Relaxed surfaces of Sm2Ni2Si2I (P-4m2)

Miller indices refer to the conventional cell with roughly a = 4.0 Å, c = 9.8 Å. A slab's termination, or an adsorbate's site, needn't be the most stable one. Unless it was free, the lattice is the bulk crystal's, which may come from another functional.

A (001) slab (4 I, 8 Ni, 8 Si and 8 Sm atoms), relaxed in r2SCAN:
28
Lattice="5.6683 0 0 0 5.6683 0 0 0 34.9599" pbc="T T F"
I 0 0 7.833
Sm 4.297 1.371 10.386
Sm 1.371 4.297 10.386
Si 1.443 1.443 11.472
Si 4.226 4.226 11.472
Ni 0 0 12.586
Ni 2.834 0 12.613
Ni 0 2.834 12.613
Ni 2.834 2.834 12.638
Si 4.256 1.412 13.751
Si 1.412 4.256 13.751
Sm 1.416 1.416 14.842
Sm 4.252 4.252 14.842
I 0 0 17.478
I 2.834 2.834 17.481
Sm 4.25 1.418 20.118
Sm 1.418 4.25 20.118
Si 1.422 1.422 21.209
Si 4.247 4.247 21.209
Ni 0 0 22.322
Ni 2.834 0 22.347
Ni 0 2.834 22.347
Ni 2.834 2.834 22.374
Si 4.277 1.391 23.488
Si 1.391 4.277 23.488
Sm 1.463 1.463 24.574
Sm 4.205 4.205 24.574
I 2.834 2.834 27.127

A (101) slab (4 I, 8 Ni, 8 Si and 8 Sm atoms), relaxed in r2SCAN with the first 12 atoms held:
28
Lattice="4.0081 0 0 0 10.5416 0 0 0 29.2969" pbc="T T F"
Ni 0 7.494 11.868
Sm 2.004 9.56 12.717
Sm 0 4.666 12.872
I 0 1.461 13.722
Ni 2.004 6.732 13.722
Si 0 7.78 14.153
Si 2.004 4.921 15.144
Ni 0 5.97 15.575
Sm 2.004 8.036 16.425
Sm 0 3.142 16.579
Ni 2.004 5.208 17.429
I 0 10.479 17.429
Si 2.004 7.981 7.757
Ni 0 8.792 8.332
I 0 2.887 8.655
Sm 2.004 0.297 8.846
Sm 0 6.167 9.195
Ni 2.004 8.216 10.082
Si 0 9.358 10.492
Si 2.004 6.365 11.441
Si 0 6.288 17.881
Si 2.004 3.317 18.779
Ni 0 4.426 19.218
Sm 2.004 6.498 20.226
Sm 0 1.654 20.266
Ni 2.004 3.738 20.939
I 0 9.002 21.258
Si 0 4.512 21.524

A (001) slab (4 I, 8 Ni, 8 Si and 8 Sm atoms), relaxed in r2SCAN with the first 12 atoms held:
28
Lattice="4.0081 0 0 0 8.0162 0 0 0 32.3186" pbc="T T F"
Ni 0 0 12.605
Ni 2.004 2.004 12.605
Ni 0 4.008 12.605
Ni 2.004 6.012 12.605
Si 0 2.004 13.739
Si 0 6.012 13.739
Sm 2.004 0 14.839
Sm 2.004 4.008 14.839
I 0 0 17.48
I 0 4.008 17.48
Sm 0 2.004 20.121
Sm 0 6.012 20.121
I 0 0 7.834
I 2.004 4.008 8.37
Sm 0 1.968 10.263
Sm 0 6.048 10.263
Si 2.004 0 11.476
Si 2.004 4.008 11.59
Si 2.004 0 21.194
Si 2.004 4.008 21.193
Ni 0 0 22.359
Ni 2.004 2.004 22.353
Ni 0 4.008 22.358
Ni 2.004 6.012 22.353
Si 0 2.004 23.516
Si 0 6.012 23.516
Sm 2.004 0 24.475
Sm 2.004 4.008 24.475

A (113) slab (10 I, 20 Ni, 20 Si and 20 Sm atoms), relaxed in r2SCAN:
70
Lattice="5.6683 0 0 0 25.873 0 0 0 26.1402" pbc="T T F"
I 0.003 4.238 7.465
Sm 1.366 6.827 8.535
Si 4.267 11.043 8.607
Sm 4.211 19.872 8.558
Si 1.369 23.947 8.579
Ni 2.954 9.294 9.065
Ni 5.537 9.27 9.072
Ni 0.1 22.171 9.073
Ni 2.655 22.192 9.079
Sm 1.439 11.827 9.207
Si 1.381 20.331 9.237
Sm 4.232 24.74 9.235
Si 4.218 7.477 9.317
I 0.315 14.915 9.32
I 2.92 1.842 9.702
Sm 4.278 4.738 10.422
Sm 1.354 17.705 10.546
Si 1.409 9.208 10.709
Si 4.215 22.152 10.71
Ni 2.841 20.322 11.039
Ni 5.594 20.309 11.044
Ni 0.05 7.383 11.053
Ni 2.784 7.385 11.085
Si 4.202 18.485 11.222
Si 1.43 5.551 11.264
Sm 4.229 9.992 11.535
Sm 1.371 22.898 11.532
I 2.902 12.961 11.86
I 0.052 25.822 11.923
Sm 1.447 2.873 12.541
Sm 4.231 15.849 12.59
Si 4.27 7.285 12.838
Si 1.388 20.217 12.823
Ni 2.873 5.486 13.07
Ni 5.66 5.486 13.07
Ni 2.802 18.422 13.07
Ni 5.638 18.422 13.07
Si 4.27 3.686 13.302
Si 1.388 16.627 13.317
Sm 1.447 8.098 13.599
Sm 4.231 20.995 13.551
I 0.052 11.022 14.217
I 2.902 23.883 14.28
Sm 4.229 0.979 14.605
Sm 1.371 13.946 14.608
Si 1.43 5.421 14.877
Si 4.202 18.359 14.919
Ni 0.05 3.588 15.087
Ni 2.784 3.586 15.055
Ni 2.841 16.522 15.101
Ni 5.594 16.535 15.096
Si 1.409 1.763 15.432
Si 4.215 14.692 15.43
Sm 1.354 19.14 15.594
Sm 4.278 6.233 15.718
I 2.92 9.129 16.439
Si 4.218 3.494 16.823
I 0.315 21.929 16.82
Sm 4.232 12.104 16.905
Si 1.381 16.513 16.904
Sm 1.439 25.017 16.933
Ni 2.954 1.677 17.075
Ni 5.537 1.702 17.068
Ni 0.1 14.673 17.067
Ni 2.655 14.652 17.061
Si 4.267 25.801 17.533
Sm 1.366 4.144 17.605
Si 1.369 12.898 17.561
Sm 4.211 16.973 17.582
I 0.003 6.734 18.675

A (203) slab (7 I, 14 Ni, 14 Si and 14 Sm atoms), relaxed in r2SCAN with the first 19 atoms held:
49
Lattice="4.0081 0 0 0 22.9091 0 0 0 28.5908" pbc="T T F"
Sm 0 3.242 12.27
Si 0 18.615 12.332
I 0 22.851 12.59
Si 2.004 15.633 12.847
Sm 2.004 8.096 12.909
Ni 2.004 5.143 13.442
Ni 0 16.598 13.442
Si 0 6.108 14.038
Sm 0 13.645 13.976
I 0 10.345 14.295
Si 2.004 3.126 14.553
Sm 2.004 18.499 14.615
Ni 0 4.092 15.148
Ni 2.004 15.546 15.148
Sm 0 1.138 15.682
Si 0 16.511 15.743
I 0 20.747 16.001
Sm 2.004 5.993 16.321
Si 2.004 13.529 16.259
Si 2.004 7.387 7.75
Ni 0 8.102 8.455
Sm 0 5.323 8.914
I 0 2.226 9.143
Sm 2.004 10.015 9.294
Si 2.004 17.86 9.431
I 0 12.602 9.66
Ni 2.004 7.248 10.072
Ni 0 18.568 10.121
Sm 0 15.802 10.569
Si 0 8.276 10.686
Sm 2.004 20.461 11.136
Si 2.004 5.243 11.174
Ni 0 6.229 11.744
Ni 2.004 17.643 11.755
Ni 0 14.505 16.815
Ni 2.004 2.997 16.86
Sm 0 11.625 17.417
Si 0 4.008 17.479
I 0 8.334 17.836
Si 2.004 0.874 17.851
Sm 2.004 16.396 18.109
Ni 0 1.9 18.479
Ni 2.004 13.555 18.453
Si 0 14.247 19.12
Sm 0 21.918 19.068
I 0 18.65 19.567
Sm 2.004 3.609 19.723
Ni 2.004 0.908 20.063
Si 0 1.607 20.802

A (112) slab (5 I, 10 Ni, 10 Si and 10 Sm atoms), relaxed in r2SCAN:
35
Lattice="5.6683 0 0 0 11.2779 0 0 0 26.5712" pbc="T T F"
Si 4.231 0.335 7.83
I 0.284 4.378 8.019
Sm 1.415 1.236 8.323
Sm 1.348 7.422 8.57
Ni 2.937 9.944 8.585
Ni 5.502 9.938 8.598
Si 4.201 8.179 9.13
Si 1.387 10.176 10.196
I 2.874 2.827 10.755
Sm 4.251 5.803 10.882
Ni 0.011 8.458 10.891
Ni 2.778 8.462 10.911
Sm 4.206 11.112 10.872
Si 1.405 6.718 11.494
Si 4.237 8.719 12.683
Sm 1.403 9.628 13.223
I 0.091 1.366 13.286
Sm 1.403 4.381 13.348
Ni 2.847 7.005 13.286
Ni 5.631 7.005 13.286
Si 4.237 5.29 13.888
Si 1.405 7.291 15.078
Sm 4.206 2.897 15.699
Ni 2.778 5.547 15.661
Ni 0.011 5.551 15.68
Sm 4.251 8.206 15.69
I 2.874 11.182 15.816
Si 1.387 3.833 16.376
Si 4.201 5.83 17.441
Ni 2.937 4.065 17.986
Ni 5.502 4.071 17.973
Sm 1.348 6.587 18.001
Sm 1.415 1.495 18.248
I 0.284 9.632 18.552
Si 4.231 2.397 18.742

A (203) slab (7 I, 14 Ni, 14 Si and 14 Sm atoms), relaxed in r2SCAN with the first 21 atoms held:
49
Lattice="4.0081 0 0 0 22.9091 0 0 0 28.8487" pbc="T T F"
Sm 0 3.242 12.27
Si 0 18.615 12.332
I 0 22.851 12.59
Si 2.004 15.633 12.847
Sm 2.004 8.096 12.909
Ni 2.004 5.143 13.442
Ni 0 16.598 13.442
Si 0 6.108 14.038
Sm 0 13.645 13.976
I 0 10.345 14.295
Si 2.004 3.126 14.553
Sm 2.004 18.499 14.615
Ni 0 4.092 15.148
Ni 2.004 15.546 15.148
Sm 0 1.138 15.682
Si 0 16.511 15.743
I 0 20.747 16.001
Sm 2.004 5.993 16.321
Si 2.004 13.529 16.259
Ni 2.004 3.04 16.854
Ni 0 14.494 16.854
Si 2.004 7.442 7.749
Ni 0 8.138 8.472
Sm 0 5.476 8.887
Sm 2.004 10.043 9.361
Si 2.004 17.865 9.427
I 0 12.628 9.63
Ni 2.004 7.236 10.092
Ni 0 18.577 10.114
Sm 0 15.808 10.571
Si 0 8.293 10.704
Si 2.004 5.159 11.117
Sm 2.004 20.433 11.163
Ni 0 6.2 11.724
Ni 2.004 17.639 11.754
Sm 0 11.61 17.422
Si 0 3.995 17.477
I 0 8.322 17.768
Si 2.004 0.927 17.853
Sm 2.004 16.39 18.116
Ni 0 1.917 18.5
Ni 2.004 13.556 18.456
Sm 0 21.91 19.022
Si 0 14.232 19.144
I 0 18.649 19.549
Sm 2.004 3.79 19.867
Ni 2.004 0.917 20.058
Si 0 1.499 20.775
I 0 5.613 21.396

A (201) slab (6 I, 12 Ni, 12 Si and 12 Sm atoms), relaxed in r2SCAN with the first 18 atoms held:
42
Lattice="4.0081 0 0 0 19.9075 0 0 0 27.6946" pbc="T T F"
Si 2.004 7.633 11.656
Ni 0 8.743 11.884
Ni 2.004 18.697 11.884
Si 0 19.808 12.113
Sm 2.004 10.931 12.334
I 0 13.518 12.866
Sm 0 6.152 13.398
Si 2.004 17.183 13.619
Ni 2.004 8.34 13.847
Ni 0 18.294 13.847
Si 0 9.45 14.076
Sm 2.004 0.574 14.297
I 0 3.161 14.829
Sm 0 15.702 15.361
Si 2.004 6.826 15.582
Ni 0 7.936 15.81
Ni 2.004 17.89 15.81
Si 0 19.001 16.039
Si 2.004 8.641 7.705
Ni 0 9.513 8.157
Sm 2.004 11.676 8.466
I 0 14.226 8.6
Sm 0 7.055 9.46
Si 2.004 18.074 9.634
I 0 3.746 9.858
Ni 2.004 9.188 9.972
Ni 0 18.966 10.055
Si 0 10.342 10.222
Sm 2.004 1.15 10.263
Sm 0 16.492 11.356
Sm 2.004 10.072 16.358
I 0 12.649 17.132
Sm 0 5.41 17.317
Si 2.004 16.339 17.489
Ni 2.004 7.557 17.658
Ni 0 17.494 17.736
Si 0 8.428 18.073
Sm 2.004 19.737 18.278
I 0 2.473 18.85
Sm 0 15.149 19.284
Ni 2.004 17.2 19.546
Si 0 18.115 19.967

A (102) slab (4 I, 8 Ni, 8 Si and 8 Sm atoms), relaxed in r2SCAN with the first 9 atoms held:
28
Lattice="4.0081 0 0 0 12.6222 0 0 0 27.7361" pbc="T T F"
Sm 0 1.988 11.675
Sm 2.004 6.711 12.965
Ni 2.004 3.713 13.094
Si 0 4.589 13.814
Si 2.004 1.565 13.922
Ni 0 2.44 14.642
I 0 8.751 14.642
Sm 0 12.064 14.771
Sm 2.004 4.166 16.061
Si 2.004 6.805 7.784
I 0 1.484 8.399
Sm 0 4.565 8.621
Ni 0 7.398 8.593
Sm 2.004 9.14 9.772
Ni 2.004 6.273 10.042
Si 0 7.177 10.81
Si 2.004 4.125 10.854
I 0 11.288 11.349
Ni 0 5.005 11.56
Ni 2.004 1.125 16.188
Si 0 2.041 16.939
Si 2.004 11.513 16.883
Ni 0 12.442 17.643
Sm 0 9.503 17.837
I 0 6.22 17.905
Sm 2.004 1.345 19.107
Ni 2.004 11.245 19.08
Si 0 11.84 19.907

A (102) slab (4 I, 8 Ni, 8 Si and 8 Sm atoms), relaxed in r2SCAN with the first 10 atoms held:
28
Lattice="4.0081 0 0 0 12.6222 0 0 0 28.5641" pbc="T T F"
Sm 0 1.988 11.675
Sm 2.004 6.711 12.965
Ni 2.004 3.713 13.094
Si 0 4.589 13.814
Si 2.004 1.565 13.922
Ni 0 2.44 14.642
I 0 8.751 14.642
Sm 0 12.064 14.771
Sm 2.004 4.166 16.061
Ni 2.004 1.168 16.19
Si 2.004 6.751 7.763
Sm 0 4.656 8.634
Ni 0 7.351 8.57
Sm 2.004 9.119 9.693
Ni 2.004 6.244 10.059
I 0 11.685 10.144
Si 2.004 4.049 10.799
Si 0 7.21 10.805
Ni 0 4.995 11.537
Si 0 2.024 16.934
Si 2.004 11.558 16.883
Ni 0 12.448 17.65
I 0 6.224 17.813
Sm 0 9.486 17.803
Ni 2.004 11.246 19.065
Sm 2.004 1.496 19.274
Si 0 11.732 19.855
I 0 3.105 21.025

A (102) slab (6 I, 12 Ni, 12 Si and 12 Sm atoms), relaxed in r2SCAN with the first 10 atoms held:
42
Lattice="4.0081 0 0 0 12.6222 0 0 0 34.7562" pbc="T T F"
Sm 0 12.064 14.771
Sm 2.004 4.166 16.061
Ni 2.004 1.168 16.19
Si 0 2.043 16.91
Si 2.004 11.641 17.018
I 0 6.206 17.738
Ni 0 12.517 17.738
Sm 0 9.519 17.868
Sm 2.004 1.62 19.157
Ni 2.004 11.244 19.286
Si 2.004 6.768 7.813
Ni 0 7.359 8.63
Sm 0 4.668 8.651
Sm 2.004 9.113 9.766
Ni 2.004 6.245 10.108
I 0 11.661 10.242
Si 2.004 4.046 10.803
Si 0 7.194 10.862
Ni 0 4.976 11.573
Sm 0 1.992 11.699
Sm 2.004 6.669 13.035
Ni 2.004 3.684 13.089
Si 0 4.561 13.841
Si 2.004 1.521 13.907
I 0 8.84 14.545
Ni 0 2.407 14.635
Si 0 12.125 20.026
Si 2.004 9.111 20.123
I 0 3.647 20.765
Ni 0 9.988 20.85
Sm 0 6.976 20.859
Sm 2.004 11.722 22.33
Ni 2.004 8.687 22.383
Si 2.004 6.449 23.003
Si 0 9.553 23.128
Ni 0 7.343 23.794
Sm 0 4.386 23.91
I 0 1.137 24.036
Ni 2.004 6.134 25.187
Sm 2.004 8.981 25.469
Si 0 6.613 25.993
I 0 10.63 27.187
